Relaxed structures from a DFT study of these cases:
- an O vacancy near the interface of amorphous HfO2 on amorphous InGaZn4O7
- an O vacancy with added H and F near the interface of amorphous HfO2 on amorphous InGaZn4O7

They can include metastable forms and reference structures, such as a clean host or a free molecule. Learned potentials proposed many of the starting structures, and made any amorphous part.

A periodic cell (FGa11HHf40In11O156Zn44), relaxed in r2SCAN:
264
Lattice="11 0 0 0 11 0 0 0 26.5684" pbc="T T T"
O 4.399 8.616 0.152
O 10.959 7.113 0.564
O 2.966 6.47 0.654
In 1.455 2.517 0.852
O 6.782 8.963 0.914
O 9.715 9.491 0.875
Zn 0.153 10.781 1.049
Zn 7.343 7.099 1.116
O 6.173 5.543 1.319
Zn 5.899 1.79 1.434
Zn 2.859 8.361 1.446
O 1.294 4.481 1.48
O 1.866 9.963 1.461
O 5.17 10.974 1.53
In 7.989 10.507 1.593
O 10.844 1.568 2.028
Zn 4.421 6.004 1.973
Zn 3.322 0.056 2.151
Zn 10.158 7.918 2.184
O 7.789 1.436 2.321
O 2.612 1.853 2.481
Zn 5.54 9.128 2.497
O 5.378 3.24 2.576
O 8.884 4.119 2.69
Zn 6.908 4.357 2.705
Ga 9.288 2.356 2.785
O 8.415 7.254 2.79
O 4.236 7.796 2.877
Zn 1.457 5.17 3.229
O 3.44 5.417 3.616
O 7.035 9.95 3.584
Zn 0.974 1.833 3.719
In 3.72 3.21 3.742
O 0.099 6.497 3.658
O 10.255 9.168 3.906
O 3.969 10.582 4.011
In 9.023 5.711 4.129
Zn 5.77 0.231 4.375
O 1.703 3.519 4.449
O 9.947 1.869 4.524
Zn 8.204 8.703 4.482
O 7.067 4.88 4.63
Ga 3.615 7.048 4.596
O 2.18 8.348 4.568
Zn 10.137 10.931 4.722
Ga 0.394 7.947 4.766
O 5.014 2.059 5.034
O 1.251 0.291 5.098
Ga 2.722 10.027 5.17
Zn 6.354 3.358 5.487
O 8.25 7.195 5.683
O 5.031 7.372 5.723
Zn 1.024 4.687 5.923
O 10.024 4.958 5.868
Zn 9.542 3.065 6.111
Zn 6.508 6.134 6.11
O 8.88 10.359 6.09
O 2.352 6.088 6.272
O 5.988 10.843 6.38
Ga 1.155 1.356 6.642
O 0.07 7.927 6.569
O 7.75 2.411 6.725
Zn 5.345 8.981 6.745
Zn 4.651 1.306 6.766
Ga 7.684 0.491 6.911
O 0.438 3.002 6.935
O 5.332 4.489 6.892
O 3.278 9.491 6.884
In 9.444 6.572 7.332
O 2.826 1.129 7.394
Zn 10.21 9.559 7.377
Zn 3.687 5.293 7.469
Zn 1.956 7.645 7.563
O 0.039 0.328 7.7
O 7.605 5.515 7.984
O 6.332 8.339 8.347
In 6.556 3.638 8.443
O 5.195 2.006 8.521
Ga 2.627 10.455 8.457
O 7.695 0.261 8.719
Zn 0.616 3.9 8.727
O 10.675 5.589 8.732
O 3.473 6.893 8.845
O 9.414 8.394 8.767
O 1.399 9.101 8.81
O 2.581 4.143 8.867
Zn 3.271 2.347 9.209
Ga 0.185 0.953 9.436
Zn 5.755 0.47 9.522
Zn 4.616 8.351 9.454
In 6.699 6.448 9.614
O 4.163 10.246 9.581
O 1.986 0.761 9.811
O 10.624 2.624 9.814
In 7.735 9.321 9.774
O 5.334 4.857 10.048
O 7.342 3.09 10.435
In 3.277 5.481 10.437
In 10.952 8.99 10.367
O 10.05 10.947 10.433
Zn 8.228 1.323 10.482
Ga 10.258 5.944 10.465
O 8.404 6.148 10.873
O 6.025 7.988 10.859
O 6.886 10.912 11.017
O 3.926 2.128 11.071
O 0.515 7.124 11.088
Zn 5.516 3.264 11.385
O 8.942 8.907 11.525
In 3.306 10.985 11.509
Zn 8.365 4.294 11.637
O 10.378 4.579 11.716
Zn 10.602 2.643 11.77
O 1.549 9.769 11.89
O 2.241 4.6 12.058
O 3.695 6.851 12.07
Zn 2.073 7.944 12.169
Zn 9.449 10.661 12.323
O 8.939 1.597 12.445
Zn 2.538 2.653 12.381
Zn 8.31 7.406 12.554
Ga 5.134 7.89 12.572
O 4.657 9.688 12.579
Zn 6.433 10.52 12.809
F 5.786 1.444 13.008
O 0.825 1.887 13.001
Zn 0.553 5.464 13.057
O 5.121 3.98 13.202
O 6.547 7.013 13.404
O 3.302 0.793 13.495
O 8.229 4.215 13.569
Zn 3.418 5.069 13.605
Zn 1.22 10.91 13.724
O 1.444 7.104 13.781
O 9.559 6.77 13.9
O 10.256 10.006 13.931
Zn 6.476 5.071 13.964
Ga 8.383 2.419 14.081
Zn 10.852 8.155 14.334
O 7.185 9.578 14.27
O 2.82 3.153 14.377
Hf 4.626 2.251 14.583
Zn 4.054 10.209 14.57
H 7.02 2.028 14.721
O 10.954 4.435 14.673
O 4.527 8.16 14.721
O 2.171 9.606 14.924
Hf 0.89 2.644 15.016
O 9.743 1.936 15.293
Hf 9.293 5.366 15.364
O 3.131 5.69 15.427
Hf 8.798 10.152 15.422
Hf 2.588 7.638 15.479
Hf 6.474 7.812 15.526
O 1.125 0.8 15.628
O 7.223 5.885 15.603
O 4.877 0.659 15.866
O 5.017 3.678 16.025
O 8.489 8.287 16.137
O 0.672 7.776 16.197
O 8.247 3.849 16.294
O 7.729 0.482 16.483
O 10.352 9.913 16.627
O 1.75 3.287 16.798
Hf 1.392 10.269 16.914
O 5.389 6.61 17.012
O 5.932 9.136 16.988
Hf 3.341 4.557 17.1
Hf 8.839 2.128 17.235
O 9.801 6.013 17.214
O 2.931 8.772 17.221
Hf 6.596 4.705 17.369
Hf 5.93 0.096 17.6
Hf 10.202 7.987 17.551
O 2.03 0.699 18.128
O 10.264 3.493 18.147
Hf 4.499 7.943 18.206
O 10.225 0.994 18.282
O 7.264 2.839 18.308
O 2.966 6.207 18.27
Hf 0.946 2.282 18.538
O 4.876 4.262 18.478
O 0.384 9.404 18.692
O 7.635 5.766 18.753
O 8.78 8.663 18.923
O 4.773 9.93 18.908
O 7.522 0.263 18.969
O 5.128 1.506 19.185
O 2.329 3.794 19.202
Hf 9.521 5.092 19.209
O 0.314 6.887 19.326
Hf 9.394 10.599 19.564
O 5.661 7.455 19.841
Hf 1.869 5.681 20.049
Hf 4.208 3.234 20.079
Hf 7.207 1.977 20.284
Hf 7.676 7.725 20.32
O 8.625 3.634 20.407
Hf 1.102 8.771 20.419
O 0.641 2.001 20.544
Hf 4.374 10.98 20.519
O 2.804 7.568 20.569
O 2.421 10.309 20.579
O 10.94 4.685 20.741
O 8.989 1.124 20.819
O 8.985 6.412 20.927
O 5.912 3.407 21.104
O 10.894 10.347 21.074
O 3.347 1.67 21.167
O 3.582 5.001 21.172
O 8.367 9.521 21.29
O 6.174 0.517 21.412
Hf 10.008 2.733 21.58
Hf 4.701 7.387 21.674
Hf 1.6 0.715 21.85
O 4.72 9.453 21.87
O 10.954 7.983 22.087
O 6.717 7.998 22.181
O 1.424 5.958 22.301
Hf 10.237 5.889 22.455
O 5.75 5.88 22.638
O 7.876 2.526 22.688
Hf 6.577 10.059 22.734
Hf 9.889 9.87 22.863
O 10.847 1.152 22.955
O 1.761 3.267 22.973
Hf 6.564 4.064 22.965
O 1.657 9.709 23.016
Hf 2.979 4.696 23.132
O 10.318 3.938 23.208
O 8.288 5.491 23.427
O 3.574 7.296 23.361
Hf 1.535 7.702 23.493
O 4.642 3.484 23.629
O 8.286 10.89 23.564
O 2.366 0.995 23.793
O 8.834 8.276 23.805
Hf 7.116 7.073 24.101
O 5.733 0.582 24.222
Hf 0.556 2.471 24.49
O 10.96 6.708 24.495
O 6.035 8.879 24.515
Hf 7.769 1.514 24.666
O 10.794 9.664 24.747
Hf 4.068 1.893 24.854
Zn 9.154 4.147 24.9
O 2.465 5.689 24.851
O 7.199 3.588 24.973
Hf 1.851 10.429 25.019
O 9.556 2.095 25.116
O 5.604 6.109 25.255
O 2.155 8.41 25.306
Hf 3.927 7.169 25.475
O 2.412 2.907 25.604
O 0 4.101 25.748
Hf 9.85 8.093 25.656
O 3.675 0.029 25.768
O 8.192 6.986 25.919
O 0.82 0.881 26.055
Hf 5.565 10.181 26.07
O 7.29 0.383 26.322
Zn 5.921 4.399 26.268
O 5.136 2.593 26.37
Hf 1.103 5.647 26.407

A periodic cell (FGa11HHf40In11O156Zn44), relaxed in r2SCAN:
264
Lattice="11 0 0 0 11 0 0 0 26.5684" pbc="T T T"
O 4.375 8.613 0.157
O 10.943 7.112 0.56
O 2.938 6.474 0.682
In 1.476 2.503 0.842
O 6.773 8.961 0.912
O 9.714 9.492 0.876
Zn 7.344 7.103 1.12
Zn 0.158 10.774 1.059
O 6.181 5.542 1.323
Zn 5.916 1.784 1.415
O 1.287 4.461 1.478
Zn 2.855 8.357 1.477
O 1.855 9.952 1.519
O 5.175 10.973 1.532
In 7.99 10.504 1.587
O 10.867 1.564 2.025
Zn 4.433 6.013 1.968
Zn 3.331 0.05 2.149
Zn 10.171 7.928 2.178
O 7.808 1.431 2.328
O 2.64 1.854 2.466
Zn 5.545 9.131 2.509
O 5.422 3.229 2.576
O 8.915 4.117 2.676
Zn 6.941 4.36 2.693
Ga 9.311 2.352 2.776
O 8.433 7.252 2.787
O 4.254 7.789 2.886
Zn 1.49 5.165 3.216
O 3.469 5.406 3.611
O 0.133 6.494 3.647
O 7.062 9.943 3.575
Zn 1.003 1.836 3.705
In 3.755 3.204 3.726
O 10.285 9.163 3.896
O 4.015 10.574 4
In 9.062 5.706 4.115
Zn 5.813 0.242 4.353
O 1.742 3.514 4.439
O 9.982 1.869 4.513
Zn 8.231 8.691 4.463
O 7.108 4.88 4.619
Ga 3.645 7.03 4.608
O 2.216 8.34 4.571
Zn 10.178 10.931 4.697
Ga 0.429 7.945 4.752
O 5.054 2.055 5.017
O 1.298 0.287 5.071
Ga 2.766 10.02 5.155
Zn 6.388 3.358 5.462
O 8.297 7.191 5.671
O 5.074 7.368 5.717
Zn 1.075 4.686 5.907
O 10.075 4.956 5.854
Zn 9.592 3.064 6.093
Zn 6.553 6.134 6.098
O 8.923 10.37 6.07
O 2.414 6.083 6.263
O 6.043 10.839 6.362
Ga 1.212 1.348 6.616
O 0.12 7.923 6.558
Zn 4.701 1.29 6.744
O 7.796 2.418 6.706
Zn 5.401 8.98 6.728
Ga 7.729 0.501 6.893
O 0.49 2.991 6.911
O 5.378 4.492 6.878
O 3.338 9.491 6.867
In 9.495 6.562 7.315
Zn 10.237 9.558 7.338
O 2.88 1.129 7.377
Zn 3.742 5.293 7.483
Zn 2.023 7.647 7.534
O 0.127 0.295 7.675
O 7.655 5.511 7.97
O 6.384 8.331 8.334
In 6.616 3.633 8.406
Ga 2.704 10.452 8.445
O 5.261 2.002 8.48
O 7.77 0.272 8.701
Zn 0.684 3.882 8.698
O 10.727 5.565 8.714
O 9.45 8.371 8.721
O 3.527 6.886 8.848
O 1.5 9.078 8.805
O 2.642 4.144 8.877
Zn 3.345 2.349 9.182
Ga 0.274 0.916 9.413
Zn 4.67 8.35 9.442
Zn 5.803 0.502 9.541
In 6.76 6.436 9.607
O 4.234 10.244 9.57
In 7.771 9.32 9.744
O 2.077 0.762 9.804
O 10.733 2.592 9.791
O 5.367 4.875 10.047
In -0.001 8.921 10.281
O 10.152 10.844 10.34
Zn 8.308 1.331 10.396
O 7.386 3.091 10.394
Ga 10.324 5.907 10.45
In 3.307 5.501 10.456
O 8.471 6.103 10.858
O 6.064 7.962 10.85
O 4.082 2.1 11.014
O 0.595 7.097 11.049
O 6.945 10.91 11.003
Zn 5.585 3.34 11.36
In 3.378 0.003 11.511
O 8.977 8.849 11.474
Zn 8.466 4.24 11.606
Zn 10.856 2.628 11.749
O 10.464 4.545 11.705
O 1.637 9.805 11.908
O 2.315 4.585 12.093
O 3.723 6.857 12.119
O 9.189 1.595 12.213
Zn 2.099 7.963 12.17
Zn 9.477 10.614 12.206
Zn 2.797 2.672 12.405
Zn 8.32 7.374 12.52
Ga 5.181 7.911 12.568
O 4.722 9.707 12.553
Zn 6.433 10.659 12.846
O 1.082 1.804 12.972
Zn 0.541 5.472 13.08
H 6.922 1.257 13.173
O 5.15 3.914 13.214
O 3.946 0.99 13.438
O 6.572 6.997 13.399
O 8.186 4.042 13.511
Zn 3.456 5.127 13.659
Zn 1.052 10.856 13.678
Ga 8.242 2.194 13.77
O 9.57 6.665 13.85
O 1.399 7.134 13.763
Zn 6.517 5.047 13.926
O 10.221 9.97 13.861
Zn 10.749 8.126 14.329
O 7.157 9.569 14.281
O 2.89 3.214 14.415
O 10.903 4.29 14.637
Zn 4.13 10.28 14.587
O 4.542 8.197 14.7
Hf 4.695 2.321 14.832
O 2.228 9.761 14.854
F 6.702 2.41 15.042
Hf 1.074 2.697 15.001
O 9.286 1.52 15.142
Hf 9.284 5.304 15.373
Hf 2.591 7.74 15.403
Hf 8.754 10.307 15.372
O 3.045 5.774 15.485
Hf 6.507 7.83 15.531
O 0.964 0.852 15.591
O 7.231 5.863 15.585
O 4.732 0.69 16.058
O 0.661 7.966 16.145
O 8.486 8.318 16.1
O 4.912 3.863 16.157
O 8.292 3.872 16.367
O 7.578 0.389 16.599
O 10.261 10.001 16.616
O 1.784 3.313 16.815
Hf 1.324 10.283 16.862
O 5.39 6.591 17.026
O 5.88 9.109 17.007
O 9.854 6.051 17.144
Hf 8.713 2.083 17.184
Hf 3.305 4.676 17.218
O 2.918 8.788 17.167
Hf 6.566 4.725 17.39
Hf 10.122 8.048 17.484
Hf 5.85 0.064 17.687
O 1.92 0.705 18.086
O 10.248 3.516 18.105
Hf 4.475 7.939 18.195
O 10.104 1.041 18.293
O 7.183 2.794 18.293
O 2.973 6.297 18.408
Hf 0.88 2.31 18.537
O 4.866 4.322 18.575
O 0.355 9.396 18.639
O 7.658 5.802 18.731
O 8.755 8.658 18.927
O 4.712 9.886 18.978
O 7.435 0.232 19.07
O 5.06 1.497 19.233
O 2.289 3.834 19.216
Hf 9.537 5.105 19.19
O 0.272 6.859 19.347
Hf 9.326 10.613 19.574
O 5.613 7.43 19.853
Hf 4.168 3.243 20.119
Hf 1.803 5.687 20.147
Hf 7.168 1.973 20.306
Hf 7.641 7.705 20.317
O 8.607 3.624 20.363
Hf 1.04 8.781 20.396
O 0.591 2.002 20.532
O 2.367 10.322 20.578
Hf 4.327 10.975 20.573
O 2.689 7.572 20.739
O 10.901 4.679 20.759
O 8.945 1.119 20.856
O 8.937 6.396 20.95
O 5.881 3.404 21.131
O 10.84 10.342 21.058
O 3.3 1.673 21.198
O 3.545 4.992 21.235
O 8.321 9.512 21.3
O 6.125 0.529 21.463
Hf 9.961 2.743 21.584
Hf 4.669 7.366 21.694
Hf 1.553 0.728 21.854
O 4.683 9.438 21.904
O 10.925 7.971 22.073
O 6.684 7.983 22.184
O 1.371 5.905 22.351
Hf 10.18 5.899 22.493
O 7.859 2.54 22.691
O 5.737 5.874 22.661
Hf 6.563 10.038 22.732
Hf 9.868 9.861 22.863
O 10.807 1.143 22.963
O 1.7 3.219 22.951
Hf 6.524 4.058 22.989
O 1.586 9.717 23.009
O 10.275 3.935 23.221
Hf 2.919 4.643 23.175
O 3.563 7.274 23.394
O 8.258 5.48 23.462
Hf 1.534 7.7 23.451
O 4.605 3.465 23.64
O 8.26 10.877 23.575
O 2.358 0.972 23.789
O 8.822 8.254 23.792
Hf 7.087 7.071 24.113
O 5.707 0.585 24.251
Hf 0.507 2.463 24.498
O 10.952 6.722 24.487
O 6.036 8.885 24.524
Hf 7.744 1.501 24.667
O 10.751 9.684 24.759
Hf 4.047 1.866 24.862
Zn 9.115 4.141 24.919
O 2.449 5.662 24.884
O 7.159 3.568 24.99
Hf 1.818 10.421 25.006
O 9.525 2.088 25.137
O 5.579 6.11 25.275
O 2.128 8.405 25.282
Hf 3.891 7.157 25.494
O 2.376 2.913 25.57
Hf 9.84 8.091 25.649
O 10.963 4.106 25.75
O 3.641 0.017 25.787
O 8.18 6.99 25.921
O 0.807 0.875 26.06
Hf 5.543 10.176 26.079
O 7.266 0.398 26.337
Zn 5.886 4.393 26.281
O 5.078 2.599 26.391
Hf 1.077 5.636 26.417

A periodic cell (FGa11HHf40In11O156Zn44), relaxed in r2SCAN:
264
Lattice="11 0 0 0 11 0 0 0 26.5684" pbc="T T T"
O 4.408 8.612 0.131
O 2.972 6.466 0.647
O 10.962 7.111 0.555
In 1.458 2.518 0.854
O 6.785 8.96 0.907
O 9.721 9.485 0.879
Zn 0.151 10.783 1.047
Zn 7.342 7.097 1.105
O 6.175 5.543 1.318
Zn 5.896 1.79 1.441
Zn 2.868 8.36 1.432
O 1.877 9.967 1.417
O 1.294 4.484 1.478
O 5.176 10.971 1.518
In 7.991 10.505 1.588
O 10.845 1.567 2.025
Zn 4.422 5.998 1.973
Zn 3.327 0.056 2.137
Zn 10.158 7.909 2.18
O 7.787 1.434 2.315
O 2.611 1.847 2.48
Zn 5.537 9.129 2.485
O 5.373 3.245 2.576
O 8.889 4.117 2.676
Zn 6.911 4.354 2.7
Ga 9.286 2.353 2.78
O 8.415 7.243 2.784
O 4.234 7.795 2.869
Zn 1.455 5.172 3.228
O 3.437 5.416 3.614
O 7.038 9.943 3.575
Zn 0.969 1.824 3.719
In 3.717 3.204 3.745
O 0.093 6.503 3.653
O 10.23 9.172 3.923
O 3.969 10.575 3.999
In 9.029 5.697 4.126
Zn 5.775 0.211 4.383
O 1.699 3.516 4.443
Zn 8.186 8.667 4.446
O 9.936 1.868 4.521
O 2.166 8.347 4.548
O 7.079 4.86 4.627
Ga 3.605 7.049 4.594
Zn 10.092 10.932 4.747
Ga 0.381 7.951 4.771
O 5.017 2.042 5.026
O 1.242 0.288 5.09
Ga 2.713 10.024 5.153
Zn 6.349 3.344 5.48
O 8.247 7.186 5.673
O 5.025 7.373 5.718
Zn 1.025 4.682 5.921
O 10.026 4.952 5.868
Zn 9.533 3.058 6.111
Zn 6.503 6.129 6.091
O 8.863 10.391 6.147
O 2.349 6.091 6.264
O 5.988 10.822 6.386
Ga 1.15 1.348 6.637
O 0.063 7.926 6.575
Zn 4.655 1.276 6.758
O 7.749 2.403 6.755
Zn 5.332 8.97 6.766
O 0.431 2.992 6.925
O 5.334 4.503 6.865
O 3.257 9.482 6.867
Ga 7.651 0.486 6.99
In 9.439 6.572 7.333
O 2.825 1.128 7.386
Zn 10.185 9.553 7.387
Zn 3.699 5.312 7.46
Zn 1.95 7.643 7.566
O 0.056 0.309 7.703
O 7.611 5.512 7.973
In 6.57 3.639 8.411
O 6.316 8.332 8.37
Ga 2.619 10.447 8.437
O 5.225 2.01 8.471
Zn 0.604 3.892 8.713
O 10.663 5.58 8.739
O 7.624 0.262 8.814
O 2.572 4.135 8.842
O 9.372 8.392 8.766
O 1.399 9.093 8.824
O 3.455 6.894 8.851
Zn 3.289 2.348 9.153
Ga 0.176 0.932 9.44
Zn 4.604 8.349 9.484
O 4.162 10.248 9.544
In 6.717 6.445 9.607
Zn 5.682 0.578 9.687
O 1.984 0.763 9.804
O 10.647 2.613 9.817
In 7.67 9.335 9.822
O 5.316 4.873 9.99
In 10.911 8.961 10.344
O 7.348 3.112 10.427
In 3.24 5.451 10.418
O 10.034 10.92 10.418
Zn 8.213 1.339 10.523
Ga 10.242 5.93 10.474
O 8.402 6.143 10.889
O 6.022 7.95 10.88
O 4.065 2.055 10.953
O 0.517 7.107 11.076
O 6.823 10.987 11.196
Zn 5.524 3.35 11.321
In 3.254 10.964 11.449
O 8.914 8.874 11.507
Zn 8.356 4.307 11.658
O 10.372 4.557 11.726
Zn 10.75 2.642 11.764
O 1.513 9.77 11.895
O 2.24 4.495 12.056
O 3.644 6.753 12.081
Zn 2.063 7.94 12.154
Zn 9.373 10.622 12.298
O 9.041 1.608 12.406
Zn 2.732 2.607 12.408
O 4.507 9.545 12.415
Zn 8.241 7.435 12.621
Ga 5.099 7.781 12.58
O 0.955 1.825 12.994
Zn 6.268 10.467 12.953
O 5.078 3.908 13.131
Zn 0.557 5.428 13.055
O 3.65 0.988 13.348
O 6.495 6.87 13.416
O 8.168 4.178 13.585
Zn 3.441 5.071 13.577
Zn 1.073 10.849 13.687
O 1.404 7.094 13.766
O 9.54 6.711 13.913
O 10.246 9.975 13.895
Ga 8.548 2.438 14.019
F 6.702 1.928 14.073
Zn 6.377 4.953 14.112
O 7.406 9.334 14.112
Zn 10.794 8.119 14.318
Zn 4.08 10.162 14.376
H 5.567 10.902 14.445
O 2.881 3.168 14.496
O 10.885 4.277 14.604
O 4.535 8.079 14.634
Hf 4.688 2.232 14.727
O 2.253 9.668 14.827
Hf 1.017 2.639 15.012
O 9.588 1.657 15.289
Hf 9.284 5.305 15.364
O 3.081 5.719 15.4
Hf 2.594 7.675 15.421
Hf 8.786 10.21 15.393
Hf 6.512 7.806 15.493
O 1.117 0.783 15.581
O 7.299 5.903 15.649
O 5.164 3.933 15.896
O 8.219 3.732 16.216
O 0.674 7.905 16.163
O 8.471 8.338 16.202
O 7.563 0.493 16.376
O 4.707 1.143 16.36
O 10.314 9.97 16.616
O 1.737 3.324 16.823
O 5.836 9.195 16.873
Hf 1.379 10.268 16.887
O 5.418 6.635 17.01
Hf 3.352 4.605 17.077
O 9.844 6.012 17.166
O 2.93 8.783 17.179
Hf 8.746 2.043 17.29
Hf 6.612 4.719 17.369
Hf 10.16 8.016 17.512
Hf 5.89 0.154 17.626
O 1.982 0.696 18.108
O 10.222 3.481 18.13
Hf 4.522 7.988 18.158
O 10.228 1.002 18.279
O 2.967 6.207 18.251
O 7.273 2.949 18.357
O 4.872 4.225 18.421
Hf 0.928 2.298 18.53
O 0.37 9.406 18.667
O 7.681 5.843 18.757
O 7.62 0.434 18.866
O 8.777 8.698 18.925
O 4.824 9.93 18.942
O 2.334 3.793 19.218
Hf 9.549 5.098 19.204
O 5.18 1.519 19.266
O 0.309 6.877 19.316
Hf 9.417 10.616 19.573
O 5.648 7.451 19.816
Hf 4.209 3.233 20.072
Hf 1.867 5.678 20.051
Hf 7.222 2.021 20.336
Hf 7.68 7.691 20.283
O 8.647 3.663 20.439
Hf 1.105 8.771 20.393
O 0.662 1.997 20.537
O 2.79 7.567 20.576
O 2.437 10.307 20.573
Hf 4.399 10.98 20.554
O 10.967 4.679 20.727
O 9.01 1.136 20.837
O 9.009 6.418 20.933
O 5.907 3.449 21.108
O 10.912 10.352 21.064
O 3.364 1.672 21.182
O 3.591 5.013 21.167
O 8.372 9.531 21.283
O 6.224 0.496 21.409
Hf 10.046 2.739 21.574
Hf 4.706 7.381 21.658
Hf 1.617 0.711 21.853
O 4.74 9.447 21.882
O 6.736 7.976 22.149
O 10.971 7.993 22.073
O 1.424 5.953 22.3
Hf 10.242 5.894 22.463
O 5.745 5.887 22.643
O 7.838 2.518 22.672
Hf 6.629 10.027 22.713
O 10.862 1.153 22.95
Hf 9.909 9.873 22.858
O 1.761 3.262 22.965
Hf 6.559 4.075 22.98
O 1.661 9.722 23.021
Hf 2.98 4.693 23.124
O 10.32 3.942 23.203
O 8.289 5.487 23.429
O 3.581 7.297 23.353
Hf 1.549 7.709 23.477
O 4.64 3.487 23.635
O 8.306 10.889 23.564
O 2.372 0.996 23.8
O 8.844 8.275 23.788
Hf 7.124 7.073 24.093
O 5.741 0.589 24.225
Hf 0.562 2.467 24.491
O 10.966 6.713 24.481
O 6.065 8.88 24.499
Hf 7.766 1.508 24.657
O 10.796 9.669 24.748
O 2.47 5.681 24.845
Hf 4.075 1.891 24.856
Zn 9.158 4.141 24.901
O 7.205 3.585 24.978
Hf 1.859 10.428 25.031
O 9.558 2.097 25.098
O 5.614 6.107 25.252
O 2.157 8.403 25.298
Hf 3.93 7.16 25.466
O 2.415 2.908 25.606
Hf 9.858 8.094 25.648
O 0.003 4.102 25.743
O 3.684 0.028 25.767
O 8.199 6.99 25.911
O 0.82 0.884 26.054
Hf 5.576 10.181 26.055
O 7.303 0.375 26.313
Zn 5.925 4.396 26.27
O 5.139 2.594 26.375
Hf 1.109 5.645 26.402
